Relaxed crystal structures

La3BiO4Cl4 (Amm2), relaxed in r2SCAN+rVV10:
{"group": "Amm2", "cell": {"a": 4.054, "b": 8.088, "c": 14.039}, "sites": [["La", "2a", 0, 0, 0], ["La", "4e", 0.5, 0.2471, 0.1822], ["Bi", "2a", 0, 0, 0.5141], ["O", "2b", 0.5, 0, 0.0907], ["O", "2b", 0.5, 0, 0.5907], ["O", "4d", 0, 0.2414, 0.5916], ["Cl", "2a", 0, 0, 0.2689], ["Cl", "2a", 0, 0, 0.7723], ["Cl", "4e", 0.5, 0.2409, 0.9053]]}

BiSc3O4Cl4 (Cmm2), relaxed in r2SCAN+rVV10:
{"group": "Cmm2", "cell": {"a": 7.956, "b": 7.225, "c": 8.157}, "sites": [["Bi", "2a", 0, 0, 0.133], ["Sc", "2b", 0, 0.5, 0.0914], ["Sc", "4c", 0.25, 0.25, 0.8657], ["O", "4d", 0.2561, 0, 0.012], ["O", "4e", 0, 0.2568, 0.9441], ["Cl", "4e", 0, 0.288, 0.3399], ["Cl", "4d", 0.2395, 0, 0.6479]]}

Y3BiO4Cl4 (R3m), relaxed in r2SCAN+rVV10:
{"group": "R3m", "cell": {"a": 3.817, "c": 56.052}, "sites": [["Bi", "3a", 0, 0, 0.6919], ["Y", "3a", 0, 0, 0.3056], ["Y", "3a", 0, 0, 0.8078], ["Y", "3a", 0, 0, 0.1916], ["O", "3a", 0, 0, 0.6494], ["O", "3a", 0, 0, 0.3459], ["O", "3a", 0, 0, 0.8482], ["O", "3a", 0, 0, 0.1514], ["Cl", "3a", 0, 0, 0.9418], ["Cl", "3a", 0, 0, 0.0583], ["Cl", "3a", 0, 0, 0.4441], ["Cl", "3a", 0, 0, 0.5556]]}

Y3BiO4Br4 (P4mm), relaxed in r2SCAN+rVV10:
{"group": "P4mm", "cell": {"a": 5.453, "c": 8.174}, "sites": [["Bi", "1a", 0, 0, 0.155], ["Y", "1b", 0.5, 0.5, 0.1523], ["Y", "2c", 0.5, 0, 0.8707], ["O", "4d", 0.251, 0.251, 0.0091], ["Br", "2c", 0.5, 0, 0.3526], ["Br", "1a", 0, 0, 0.6766], ["Br", "1b", 0.5, 0.5, 0.6769]]}

BiSc3O4Cl4 (P4mm), relaxed in r2SCAN+rVV10:
{"group": "P4mm", "cell": {"a": 5.152, "c": 7.546}, "sites": [["Bi", "1a", 0, 0, 0.165], ["Sc", "1b", 0.5, 0.5, 0.1214], ["Sc", "2c", 0.5, 0, 0.853], ["O", "4d", 0.2537, 0.2537, -0.0119], ["Cl", "2c", 0.5, 0, 0.3375], ["Cl", "1a", 0, 0, 0.662], ["Cl", "1b", 0.5, 0.5, 0.6597]]}

Lu3BiO4Cl4 (P4mm), relaxed in r2SCAN+rVV10:
{"group": "P4mm", "cell": {"a": 5.387, "c": 6.823}, "sites": [["Bi", "1a", 0, 0, 0.17], ["Lu", "1b", 0.5, 0.5, 0.1659], ["Lu", "2c", 0.5, 0, 0.8334], ["O", "4d", 0.2534, 0.2534, -0.0017], ["Cl", "2c", 0.5, 0, 0.377], ["Cl", "1a", 0, 0, 0.6543], ["Cl", "1b", 0.5, 0.5, 0.639]]}

Y3BiO4Br4 (P4mm), relaxed in r2SCAN:
{"group": "P4mm", "cell": {"a": 5.462, "c": 8.55}, "sites": [["Bi", "1a", 0, 0, 0.141], ["Y", "1b", 0.5, 0.5, 0.1379], ["Y", "2c", 0.5, 0, 0.8689], ["O", "4d", 0.251, 0.251, 0.0008], ["Br", "2c", 0.5, 0, 0.3324], ["Br", "1a", 0, 0, 0.6791], ["Br", "1b", 0.5, 0.5, 0.6797]]}

BiP8Cl3 (Cm), relaxed in r2SCAN+rVV10:
{"group": "Cm", "cell": {"a": 8.842, "b": 6.66, "c": 10.699, "beta": 92.58}, "sites": [["P", "2a", 0.0371, 0, 0.1031], ["P", "2a", 0.54, 0, 0.102], ["P", "4b", 0.2046, 0.2489, 0.1082], ["P", "2a", 0.9418, 0, 0.9053], ["P", "2a", 0.4425, 0, 0.9048], ["P", "4b", 0.7768, 0.2509, 0.9102], ["Bi", "2a", 0.4649, 0, 0.5541], ["Cl", "4b", 0.4985, 0.2637, 0.4004], ["Cl", "2a", 0.7382, 0, 0.6198]]}

Y3BiO4Br4 (P4mm), relaxed in r2SCAN+rVV10:
{"group": "P4mm", "cell": {"a": 3.855, "c": 16.373}, "sites": [["O", "2c", 0.5, 0, 0], ["Bi", "1a", 0, 0, 0.0768], ["Y", "1b", 0.5, 0.5, 0.931], ["Br", "1b", 0.5, 0.5, 0.1757], ["Br", "1a", 0, 0, 0.8345], ["O", "2c", 0.5, 0, 0.5046], ["Y", "1a", 0, 0, 0.5721], ["Y", "1b", 0.5, 0.5, 0.4356], ["Br", "1b", 0.5, 0.5, 0.6724], ["Br", "1a", 0, 0, 0.3379]]}

Y3BiO4I4 (P4mm), relaxed in r2SCAN+rVV10:
{"group": "P4mm", "cell": {"a": 5.573, "c": 9.2}, "sites": [["Bi", "1a", 0, 0, 0.125], ["Y", "1b", 0.5, 0.5, 0.119], ["Y", "2c", 0.5, 0, 0.8789], ["O", "4d", 0.2512, 0.2512, -0.0033], ["I", "2c", 0.5, 0, 0.3267], ["I", "1a", 0, 0, 0.6751], ["I", "1b", 0.5, 0.5, 0.6759]]}
